Relaxed structures from a DFT study of B on Si's site next to interstitial Fe in Si (Fd-3m)

They can include metastable forms and reference structures, such as a clean host or a free molecule. Learned potentials proposed many of the starting structures, and made any amorphous part.

A periodic cell (BFeSi255, charge +1, net moment 4 μB), relaxed in HSE06:
257
Lattice="-10.8781 10.8781 10.8781 10.8781 -10.8781 10.8781 10.8781 10.8781 -10.8781" pbc="T T T"
Si 9.519 9.516 -9.517
Si 8.158 10.877 -8.16
Si 6.799 9.517 -6.8
Si 9.514 12.238 -6.798
Si 8.158 8.159 -5.439
Si 5.438 10.878 -5.44
Si 8.153 13.598 -5.436
Si 9.507 4.089 -4.082
Si 14.991 4.13 -4.059
Si 6.795 6.802 -4.081
Si 12.236 6.783 -4.104
Si 9.52 9.518 -4.084
Si 6.789 12.238 -4.073
Si 10.86 2.735 -2.718
Si 8.152 5.446 -2.717
Si 13.585 5.451 -2.713
Si 10.877 8.148 -2.733
Si 5.436 8.162 -2.722
Si 8.161 10.881 -2.724
Si 5.425 13.6 -2.71
Si 9.517 1.36 -1.356
Si 14.953 1.358 -1.357
Si 1.359 4.079 -1.361
Si 6.798 4.079 -1.362
Si 12.236 4.077 -1.357
Si 4.08 6.797 -1.365
Si 9.518 6.8 -1.361
Si 6.804 9.518 -1.369
Si 12.237 9.512 -1.368
Si 1.358 9.544 -1.344
Si 4.053 12.242 -1.346
Si 5.438 0.002 -0.001
Si 10.878 0.001 0.003
Si 2.722 2.719 -0.005
Si 8.157 2.722 0.002
Si 13.596 2.719 0.004
Si 19.034 2.718 -0.002
Si 5.436 5.439 0
Si 10.876 5.441 0.001
Si 16.314 5.44 0
Si 2.707 8.152 -0.012
Si 8.159 8.162 0
Si -0.008 10.904 0.027
Si 5.452 10.896 -0.019
Si 10.878 10.875 -0.005
Si 2.692 13.61 0.023
Si -0.001 16.259 0.059
Si 4.113 9.498 1.309
Si 4.073 14.97 1.348
Si 4.077 -1.358 1.358
Si 9.516 -1.36 1.361
Si 1.36 1.36 1.356
Si 6.797 1.36 1.36
Si 12.242 1.355 1.364
Si 17.675 1.36 1.359
Si -1.36 4.079 1.359
Si 4.078 4.078 1.359
Si 9.518 4.08 1.361
Si 14.956 4.081 1.361
Si 1.358 6.797 1.362
Si 6.797 6.801 1.356
Si 12.237 6.8 1.36
Si 9.519 9.519 1.359
Si 6.798 12.241 1.365
Si 1.218 12.386 1.413
Si 1.357 17.678 1.352
Si -1.199 14.799 1.519
Si 2.712 10.847 2.64
Si 10.877 -2.72 2.719
Si 2.718 0.002 2.718
Si 8.153 -0.003 2.72
Si 13.606 -0.01 2.72
Si 0.001 2.718 2.721
Si 5.438 2.72 2.721
Si 10.879 2.719 2.721
Si 16.316 2.719 2.719
Si 2.718 5.436 2.721
Si 8.156 5.442 2.721
Si 13.6 5.445 2.72
Si -0.018 8.158 2.705
Si 5.439 8.158 2.73
Si 10.877 8.16 2.721
Si -2.697 10.903 2.71
Si 8.16 10.88 2.721
B -0.005 13.579 2.739
Si 5.424 13.609 2.708
Si -2.66 16.257 2.72
Si 2.692 16.295 2.707
Si 0 19.033 2.72
Si -1.312 12.387 3.931
Si 1.217 14.905 3.931
Fe 1.324 12.363 3.954
Si 9.516 -4.08 4.079
Si 14.958 -4.079 4.079
Si 1.357 -1.359 4.075
Si 6.789 -1.366 4.079
Si 12.237 -1.36 4.079
Si 4.078 1.36 4.08
Si 9.514 1.359 4.079
Si 14.956 1.359 4.079
Si -4.081 4.079 4.079
Si 1.364 4.076 4.084
Si 6.797 4.081 4.08
Si 12.238 4.084 4.079
Si -1.361 6.796 4.079
Si 4.074 6.797 4.081
Si 9.515 6.802 4.08
Si -4.063 9.542 4.077
Si 1.353 9.504 4.068
Si 6.797 9.524 4.081
Si 4.065 12.244 4.073
Si -4.078 14.964 4.079
Si 6.798 14.953 4.077
Si -1.364 17.674 4.078
Si 4.053 17.663 4.075
Si 5.452 -5.42 5.422
Si 10.878 -5.434 5.442
Si 16.315 -5.437 5.438
Si 2.715 -2.718 5.435
Si 8.161 -2.715 5.437
Si 13.597 -2.718 5.438
Si 0 0.002 5.437
Si 5.438 0.001 5.44
Si 10.878 0.003 5.438
Si 2.728 2.72 5.449
Si 8.158 2.721 5.441
Si 13.596 2.721 5.438
Si 0 5.436 5.438
Si 5.441 5.44 5.445
Si 10.876 5.441 5.441
Si -2.728 8.156 5.429
Si 2.721 8.161 5.446
Si 8.156 8.158 5.446
Si -0.06 10.901 5.417
Si 5.423 10.874 5.444
Si 10.878 10.87 5.448
Si -2.697 13.608 5.414
Si -0.008 16.291 5.414
Si 2.711 13.678 5.47
Si 9.519 -6.798 6.798
Si 6.804 -4.07 6.8
Si 12.237 -4.07 6.805
Si 4.076 -1.359 6.796
Si 9.52 -1.355 6.799
Si 14.955 -1.357 6.798
Si 1.359 1.36 6.799
Si 6.799 1.361 6.801
Si 12.235 1.364 6.798
Si -1.362 4.078 6.799
Si 4.094 4.077 6.814
Si 9.519 4.079 6.802
Si 14.955 4.081 6.798
Si -4.083 6.799 6.799
Si 1.359 6.796 6.798
Si 6.803 6.794 6.807
Si 12.237 6.8 6.8
Si -6.798 9.522 6.796
Si -1.386 9.514 6.803
Si 4.08 9.511 6.807
Si 9.521 9.504 6.813
Si -4.063 12.241 6.775
Si 1.353 12.25 6.814
Si 6.797 12.237 6.793
Si -5.428 13.599 8.145
Si 10.877 -8.159 8.158
Si 8.159 -5.438 8.156
Si 13.595 -5.44 8.156
Si 5.436 -2.717 8.156
Si 10.877 -2.706 8.17
Si 2.719 0.001 8.157
Si 8.158 0.001 8.158
Si 13.594 0.004 8.157
Si -0.001 2.721 8.16
Si 5.463 2.72 8.183
Si 10.878 2.72 8.163
Si -2.72 5.44 8.156
Si 2.725 5.439 8.162
Si 8.165 5.433 8.171
Si 13.597 5.442 8.156
Si 10.877 8.135 8.182
Si -5.441 8.162 8.156
Si 0.006 8.165 8.153
Si 5.444 8.152 8.166
Si -8.159 10.878 8.157
Si -2.727 10.888 8.161
Si 2.721 10.872 8.157
Si 8.156 10.871 8.159
Si 5.439 13.587 8.159
Si 6.797 -6.794 9.517
Si 4.08 -4.074 9.521
Si 9.518 -4.077 9.518
Si 6.795 -1.357 9.515
Si -1.362 1.36 9.52
Si 4.08 1.361 9.518
Si 9.514 1.361 9.522
Si -4.082 4.08 9.517
Si 1.36 4.08 9.518
Si 12.235 4.088 9.518
Si -6.801 6.803 9.514
Si -1.363 6.804 9.513
Si 4.086 6.793 9.525
Si -9.519 9.518 9.518
Si -4.082 9.518 9.518
Si 1.359 9.519 9.522
Si 6.803 9.51 9.524
Si -6.793 12.239 9.509
Si 9.515 12.237 9.516
Si 6.838 4.071 9.558
Si 9.526 6.761 9.556
Si 10.876 -5.44 10.876
Si 2.717 -2.717 10.879
Si 8.152 -2.721 10.871
Si 5.437 0.001 10.876
Si -2.721 2.724 10.879
Si 2.721 2.721 10.878
Si 8.218 2.719 10.939
Si -5.437 5.447 10.871
Si 0.001 5.444 10.874
Si 5.452 5.432 10.885
Si 8.165 8.146 10.885
Si -8.159 8.161 10.876
Si -2.72 8.162 10.877
Si 2.725 8.156 10.879
Si 5.441 10.872 10.878
Si 10.876 10.877 10.877
Si 6.798 -4.077 12.238
Si 4.08 -1.356 12.238
Si 9.507 -1.356 12.228
Si 1.36 1.359 12.235
Si 6.8 1.36 12.232
Si -1.358 4.081 12.236
Si 4.082 4.078 12.24
Si -4.082 6.8 12.237
Si 1.36 6.8 12.237
Si 6.838 6.76 12.246
Si 4.094 9.503 12.241
Si 8.157 -5.44 13.595
Si 5.45 -2.706 13.597
Si 2.718 0.002 13.598
Si 0.001 2.719 13.598
Si 5.444 2.719 13.598
Si -2.721 5.438 13.594
Si 2.721 5.439 13.597
Si -5.453 8.149 13.595
Si 5.463 8.134 13.597
Si 4.086 -4.07 14.957
Si 1.36 -1.359 14.958
Si -1.357 1.356 14.961
Si 4.079 1.363 14.955
Si 1.36 4.083 14.959
Si 5.438 -5.438 16.315
Si 2.719 -2.718 16.317
Si 5.439 0.004 16.313
Si -2.718 2.718 16.316
Si 2.718 2.72 16.316
Si 1.36 1.36 17.677
Si 4.08 4.08 17.674

A periodic cell (BFeSi255, net moment 3 μB), relaxed in HSE06:
257
Lattice="-10.8781 10.8781 10.8781 10.8781 -10.8781 10.8781 10.8781 10.8781 -10.8781" pbc="T T T"
Si 9.518 9.518 -9.519
Si 8.159 10.879 -8.159
Si 6.799 9.518 -6.799
Si 12.236 9.515 -6.799
Si 10.877 5.438 -5.438
Si 8.16 8.159 -5.44
Si 5.444 10.879 -5.435
Si 14.955 4.091 -4.067
Si 6.801 6.799 -4.081
Si 12.237 6.799 -4.077
Si 4.079 9.518 -4.08
Si 9.521 9.517 -4.078
Si 6.809 12.236 -4.071
Si 10.877 2.72 -2.721
Si 16.317 2.723 -2.717
Si 8.16 5.437 -2.721
Si 13.599 5.459 -2.699
Si 5.44 8.157 -2.722
Si 10.88 8.159 -2.717
Si 2.718 10.877 -2.72
Si 8.175 10.877 -2.706
Si 5.439 13.597 -2.722
Si 14.957 1.361 -1.36
Si 6.801 4.078 -1.36
Si 12.237 4.082 -1.36
Si 4.08 6.79 -1.368
Si 9.519 6.797 -1.362
Si 1.358 9.518 -1.36
Si 6.801 9.517 -1.36
Si 4.079 12.238 -1.361
Si 12.237 9.514 -1.35
Si 0.001 0 -0.001
Si 2.718 2.718 -0.001
Si 8.16 2.719 0
Si 13.598 2.722 0.001
Si 5.44 5.437 -0.001
Si 10.88 5.441 0.001
Si 2.719 8.153 -0.006
Si 8.159 8.156 -0.002
Si 5.439 10.876 -0.001
Si 2.718 13.602 -0.006
Si 8.156 13.587 -0.009
Si 0 16.315 0
Si 9.518 -1.36 1.359
Si 1.357 1.362 1.361
Si 6.799 1.36 1.359
Si 12.236 1.36 1.357
Si 17.676 1.361 1.359
Si 4.079 4.079 1.359
Si 9.521 4.081 1.358
Si 14.954 4.085 1.362
Si 1.358 6.799 1.359
Si 6.801 6.798 1.359
Si 12.237 6.808 1.356
Si 4.078 9.516 1.357
Si 9.526 9.512 1.353
Si 1.359 12.239 1.357
Si 6.799 12.235 1.361
Si 4.079 14.957 1.359
Si 1.359 17.676 1.359
Si 10.879 -2.72 2.72
Si 16.318 -2.72 2.718
Si 2.719 0 2.72
Si 8.159 -0.001 2.72
Si 13.598 0 2.719
Si -0.007 2.726 2.719
Si 5.444 2.724 2.72
Si 10.879 2.72 2.72
Si 16.316 2.722 2.719
Si 2.718 5.438 2.719
Si 13.597 5.45 2.72
Si 8.175 5.453 2.719
Si -0.003 8.159 2.719
Si 5.439 8.157 2.718
Si 10.916 8.199 2.719
Si 2.719 10.878 2.719
Si 8.164 10.868 2.71
Si -0.001 13.596 2.72
Si 5.439 13.596 2.72
Si 2.72 16.317 2.72
Si -0.005 19.031 2.72
Si 4.079 -4.079 4.081
Si 9.519 -4.08 4.081
Si 6.798 -1.36 4.081
Si 12.235 -1.359 4.082
Si -1.36 1.36 4.08
Si 4.082 1.361 4.079
Si 9.518 1.36 4.079
Si 14.96 1.36 4.081
Si -4.08 4.082 4.079
Si 1.359 4.079 4.08
Si 6.809 4.088 4.078
Si 12.241 4.082 4.076
Si -1.363 6.799 4.08
Si 4.079 6.798 4.079
Si 9.547 6.822 4.072
Si 1.359 9.515 4.081
Si 6.799 9.52 4.076
Si -1.363 12.234 4.076
Si 4.077 12.24 4.082
Si 9.504 12.236 4.078
Si 1.359 14.957 4.08
Si -1.369 17.666 4.078
Si 5.439 -5.437 5.443
Si 10.872 -5.442 5.444
Si 2.719 -2.719 5.442
Si 8.156 -2.72 5.443
Si 13.597 -2.72 5.438
Si 0.001 0 5.44
Si 5.438 -0.001 5.442
Si 10.871 -0.001 5.446
Si -2.719 2.72 5.44
Si 2.719 2.718 5.44
Si 8.159 2.72 5.44
Si 13.597 2.72 5.437
Si -0.001 5.438 5.44
Si 5.438 5.437 5.438
Si 10.882 5.443 5.435
Si 8.156 8.149 5.428
Si -2.723 8.159 5.436
Si 2.718 8.153 5.443
Si 10.891 10.834 5.425
Si -0.001 10.878 5.437
Si 5.439 10.879 5.438
Si -2.725 13.593 5.435
Si 2.72 13.604 5.446
Si 9.512 -6.793 6.805
Si 6.793 -4.074 6.806
Si 12.235 -4.08 6.797
Si 4.076 -1.357 6.804
Si 9.506 -1.358 6.811
Si 1.363 1.356 6.802
Si 6.798 1.36 6.801
Si 12.237 1.36 6.798
Si -1.357 4.076 6.802
Si 4.08 4.076 6.8
Si 9.521 4.082 6.795
Si 14.958 4.08 6.795
Si -4.078 6.797 6.797
Si 1.361 6.788 6.807
Si 6.798 6.796 6.798
Si 12.245 6.822 6.769
Si -1.362 9.517 6.795
Si 4.079 9.518 6.798
Si 9.523 9.489 6.794
Si -4.103 12.231 6.769
Si 1.359 12.238 6.798
Si 6.799 12.24 6.797
Si -6.77 14.953 6.794
Si -1.364 14.954 6.795
Si 13.594 -5.452 8.146
Si 13.598 5.453 8.142
Si -2.734 10.877 8.142
Si 8.171 10.881 8.146
Si 10.872 -8.153 8.156
Si 8.152 -5.433 8.164
Si 5.433 -2.714 8.17
Si 10.874 -2.72 8.161
Si 2.719 0 8.169
Si 8.138 -0.002 8.179
Si 0.004 2.715 8.163
Si 5.438 2.717 8.161
Si 10.877 2.72 8.157
Si -2.718 5.437 8.157
Si 2.72 5.422 8.172
Si 8.16 5.437 8.157
Si 10.889 8.149 8.161
Si -5.437 8.156 8.157
Si 0 8.159 8.156
Si 5.44 8.157 8.156
Si -8.149 10.868 8.152
Si 2.72 10.879 8.158
Si -5.43 13.587 8.16
Si 9.519 -9.517 9.518
Si 6.793 -6.792 9.524
Si 12.235 -6.8 9.518
Si 9.511 -4.074 9.524
Si -1.331 1.353 9.542
Si 4.083 1.36 9.528
Si 9.515 1.36 9.519
Si 1.366 4.05 9.542
Si -4.08 4.078 9.515
Si 6.8 4.078 9.516
Si 12.239 4.088 9.508
Si -6.798 6.798 9.516
Si -1.359 6.799 9.515
Si 4.08 6.796 9.518
Si 9.519 6.796 9.518
Si -9.516 9.52 9.517
Si -4.08 9.517 9.516
Si 1.359 9.518 9.517
Si 6.807 9.517 9.51
Si -6.801 12.235 9.517
Si -1.369 12.236 9.508
Si 4.07 -4.045 9.553
Si 6.764 -1.351 9.553
Si 8.155 -8.155 10.878
Si 5.433 -5.428 10.883
Si 10.874 -5.437 10.877
Si 2.727 -2.664 10.933
Si 8.147 -2.714 10.883
Si 0.037 0 10.919
Si 5.383 -0.008 10.933
Si 10.875 -0.001 10.879
Si 2.719 2.681 10.919
Si 8.155 2.717 10.879
Si -5.438 5.437 10.877
Si 0.01 5.441 10.869
Si 5.441 5.438 10.876
Si -8.158 8.157 10.878
Si -2.718 8.157 10.877
Si 2.721 8.158 10.877
Si 8.16 8.157 10.877
Si -5.439 10.876 10.878
Si -0.005 10.879 10.872
Si 5.444 10.878 10.872
Si 9.506 -6.787 12.239
Si 6.764 -4.045 12.246
Si 9.512 -1.357 12.24
Si 6.788 1.36 12.234
Si -1.356 4.074 12.209
Si 4.085 4.071 12.231
Si 9.516 4.076 12.236
Si -4.071 6.79 12.236
Si 1.362 6.798 12.24
Si 6.799 6.796 12.237
Si -6.797 9.515 12.238
Si 4.082 9.519 12.235
Si 1.526 1.193 12.329
Si 3.927 -1.208 12.39
Si 8.138 -5.419 13.596
Si 5.383 -2.664 13.589
B 2.736 -0.017 13.581
Si 8.147 0 13.598
Si 0.013 2.706 13.554
Si 5.398 2.681 13.597
Si -2.707 5.426 13.6
Si 2.729 5.432 13.588
Si 8.144 5.422 13.597
Si -5.434 8.153 13.598
Si 1.526 -1.269 14.791
Si 3.988 1.193 14.791
Fe 1.429 1.29 14.887
Si 6.775 4.05 14.95
Si 4.083 -4.07 14.957
Si 6.789 -1.364 14.957
Si -4.079 4.078 14.959
Si 1.361 4.093 14.956
Si 4.077 6.798 14.954
Si 5.438 -5.437 16.315
Si 2.719 -2.679 16.279
Si 5.398 0 16.279
Si -2.718 2.725 16.323
Si 2.762 2.706 16.304
Si 5.448 5.441 16.306
Si 4.085 -1.366 17.668
Si 1.36 1.358 17.691

A periodic cell (BFeSi255, charge +1, net moment 4 μB), relaxed in DD-r2SCAN (8.5% exact exchange):
257
Lattice="-10.8755 10.8755 10.8755 10.8755 -10.8755 10.8755 10.8755 10.8755 -10.8755" pbc="T T T"
Si 9.516 9.513 -9.515
Si 8.156 10.874 -8.158
Si 6.798 9.514 -6.798
Si 9.512 12.235 -6.796
Si 6.795 14.954 -6.797
Si 8.156 8.156 -5.438
Si 13.59 8.158 -5.442
Si 5.436 10.875 -5.438
Si 8.15 13.594 -5.434
Si 4.079 4.079 -4.081
Si 9.504 4.087 -4.081
Si 14.982 4.124 -4.065
Si 6.793 6.8 -4.08
Si 12.232 6.781 -4.103
Si 9.517 9.515 -4.082
Si 6.787 12.235 -4.072
Si 10.856 2.733 -2.717
Si 8.149 5.445 -2.716
Si 13.581 5.447 -2.715
Si 10.874 8.145 -2.732
Si 5.434 8.16 -2.721
Si 8.158 10.878 -2.723
Si 5.423 13.597 -2.709
Si 2.719 16.315 -2.721
Si 9.514 1.359 -1.356
Si 14.948 1.357 -1.357
Si 1.359 4.078 -1.361
Si 6.795 4.078 -1.361
Si 12.232 4.076 -1.357
Si 4.079 6.796 -1.363
Si 9.515 6.798 -1.361
Si 6.801 9.515 -1.367
Si 12.234 9.51 -1.368
Si 9.513 12.235 -1.358
Si 1.356 9.541 -1.343
Si 4.052 12.239 -1.345
Si 5.437 0.002 -0.002
Si 10.875 0.001 0.003
Si 2.721 2.718 -0.005
Si 8.154 2.722 0.002
Si 13.592 2.718 0.003
Si 19.029 2.717 -0.003
Si 5.434 5.438 0
Si 10.873 5.44 0.001
Si 16.309 5.438 0
Si 2.705 8.152 -0.009
Si 8.156 8.16 0
Si -0.006 10.902 0.031
Si 5.448 10.893 -0.017
Si 10.875 10.872 -0.004
Si 2.691 13.606 0.025
Si 0 16.256 0.058
Si 4.107 9.502 1.314
Si 4.073 14.967 1.347
Si 4.076 -1.358 1.357
Si 9.514 -1.359 1.361
Si 1.359 1.359 1.356
Si 6.795 1.36 1.36
Si 12.238 1.355 1.363
Si 17.67 1.359 1.359
Si -1.361 4.078 1.359
Si 4.077 4.077 1.359
Si 9.515 4.079 1.36
Si 14.952 4.079 1.361
Si 1.357 6.795 1.362
Si 6.794 6.8 1.356
Si 12.234 6.799 1.36
Si 9.516 9.517 1.359
Si 6.796 12.238 1.365
Si 1.221 12.381 1.419
Si 1.357 17.673 1.352
Si -1.198 14.796 1.518
Si 10.874 -2.72 2.718
Si 2.718 0.001 2.717
Si 8.15 -0.003 2.719
Si 13.602 -0.01 2.719
Si 0 2.717 2.72
Si 5.436 2.719 2.72
Si 10.876 2.718 2.721
Si 16.311 2.718 2.719
Si 2.716 5.435 2.72
Si 8.153 5.441 2.721
Si 13.597 5.443 2.72
Si -0.019 8.155 2.705
Si 5.435 8.158 2.73
Si 10.874 8.158 2.72
Si 2.701 10.847 2.651
Si -2.694 10.901 2.711
Si 8.157 10.878 2.721
B -0.005 13.571 2.743
Si 5.421 13.606 2.708
Si -2.66 16.253 2.72
Si 2.691 16.289 2.708
Si 0 19.027 2.72
Si -1.306 12.381 3.933
Fe 1.332 12.371 3.942
Si 1.221 14.894 3.932
Si 9.513 -4.079 4.078
Si 14.954 -4.079 4.078
Si 1.356 -1.358 4.074
Si 6.787 -1.366 4.078
Si 12.233 -1.36 4.078
Si 4.077 1.36 4.079
Si 9.512 1.359 4.078
Si 14.952 1.359 4.078
Si 1.362 4.075 4.083
Si 6.795 4.079 4.079
Si 12.234 4.082 4.078
Si -1.362 6.794 4.079
Si 4.073 6.795 4.081
Si 9.512 6.8 4.08
Si -4.061 9.539 4.076
Si 1.351 9.5 4.067
Si 6.794 9.523 4.08
Si 4.059 12.243 4.07
Si 6.796 14.949 4.076
Si -4.076 14.958 4.079
Si -1.363 17.668 4.077
Si 4.052 17.659 4.074
Si 5.448 -5.421 5.42
Si 10.875 -5.433 5.441
Si 16.312 -5.436 5.437
Si 8.158 -2.715 5.436
Si 13.593 -2.718 5.437
Si 0 0.001 5.436
Si 5.436 0.001 5.439
Si 10.875 0.002 5.437
Si 2.726 2.719 5.448
Si 8.156 2.72 5.439
Si 13.593 2.721 5.437
Si -0.001 5.435 5.437
Si 5.439 5.438 5.444
Si 10.873 5.439 5.44
Si -2.725 8.157 5.429
Si 2.72 8.158 5.445
Si 8.153 8.157 5.445
Si -0.049 10.907 5.406
Si 5.418 10.872 5.441
Si 10.875 10.867 5.446
Si -2.694 13.602 5.413
Si -0.006 16.282 5.412
Si 2.701 13.662 5.466
Si 9.516 -6.797 6.796
Si 6.801 -4.07 6.798
Si 12.234 -4.07 6.804
Si 4.075 -1.359 6.795
Si 9.517 -1.355 6.798
Si 14.95 -1.357 6.797
Si 1.358 1.36 6.798
Si 6.798 1.36 6.8
Si 12.232 1.364 6.796
Si -1.362 4.077 6.797
Si 4.092 4.075 6.812
Si 9.516 4.077 6.8
Si 14.952 4.081 6.796
Si -4.08 6.799 6.797
Si 1.358 6.794 6.797
Si 6.801 6.792 6.806
Si 12.234 6.798 6.798
Si -6.796 9.519 6.794
Si -1.378 9.52 6.794
Si 4.078 9.508 6.805
Si 9.518 9.502 6.811
Si -4.061 12.237 6.774
Si 1.351 12.247 6.813
Si 6.794 12.233 6.791
Si 0.005 8.165 8.148
Si -5.427 13.595 8.143
Si 10.874 -8.158 8.156
Si 8.156 -5.438 8.153
Si 13.591 -5.438 8.155
Si 5.434 -2.717 8.153
Si 10.874 -2.705 8.168
Si 2.718 0.001 8.156
Si 8.156 0 8.157
Si 13.59 0.004 8.156
Si -0.002 2.72 8.158
Si 5.461 2.719 8.181
Si 10.875 2.718 8.162
Si -2.72 5.439 8.154
Si 2.724 5.437 8.16
Si 8.162 5.431 8.17
Si 5.442 8.15 8.164
Si 10.874 8.134 8.18
Si -5.439 8.16 8.153
Si -8.157 10.875 8.155
Si -2.724 10.885 8.157
Si 2.72 10.869 8.155
Si 8.153 10.868 8.157
Si 5.435 13.584 8.155
Si 6.794 -6.793 9.513
Si 4.079 -4.074 9.517
Si 9.515 -4.077 9.515
Si 6.793 -1.358 9.513
Si 4.079 1.36 9.516
Si 9.512 1.361 9.521
Si -4.081 4.08 9.515
Si 1.359 4.079 9.516
Si 12.232 4.086 9.516
Si -6.799 6.802 9.512
Si -1.363 6.804 9.51
Si 4.085 6.791 9.523
Si -9.517 9.515 9.516
Si -4.08 9.516 9.514
Si 1.358 9.516 9.519
Si 6.801 9.508 9.522
Si -6.791 12.236 9.507
Si 9.512 12.234 9.513
Si 6.836 4.07 9.556
Si 9.523 6.76 9.554
Si 10.873 -5.439 10.874
Si 2.716 -2.717 10.876
Si 8.149 -2.721 10.869
Si 5.436 0.001 10.874
Si -2.721 2.723 10.876
Si 2.72 2.72 10.876
Si 8.216 2.718 10.936
Si -5.436 5.446 10.868
Si 0.001 5.443 10.87
Si 5.45 5.431 10.883
Si 8.162 8.144 10.882
Si -8.157 8.159 10.874
Si -2.72 8.16 10.874
Si 2.724 8.154 10.876
Si 5.439 10.869 10.875
Si 10.873 10.874 10.874
Si 6.795 -4.077 12.235
Si 4.079 -1.357 12.234
Si 9.504 -1.357 12.226
Si 1.359 1.358 12.232
Si 6.799 1.359 12.231
Si -1.358 4.081 12.233
Si 4.081 4.076 12.237
Si -4.081 6.799 12.234
Si 1.359 6.798 12.234
Si 6.836 6.758 12.243
Si 4.092 9.501 12.238
Si 8.154 -5.44 13.592
Si 5.448 -2.705 13.594
Si 2.718 0.001 13.594
Si 0 2.719 13.595
Si 5.443 2.718 13.595
Si -2.721 5.437 13.59
Si 2.72 5.437 13.594
Si -5.452 8.147 13.592
Si 5.461 8.132 13.595
Si 4.084 -4.069 14.953
Si 1.359 -1.359 14.954
Si -1.357 1.356 14.958
Si 4.078 1.362 14.951
Si 1.359 4.081 14.955
Si 5.437 -5.435 16.311
Si 2.718 -2.717 16.314
Si 5.439 0.004 16.31
Si -2.719 2.717 16.311
Si 2.718 2.719 16.312
Si 1.359 1.359 17.672
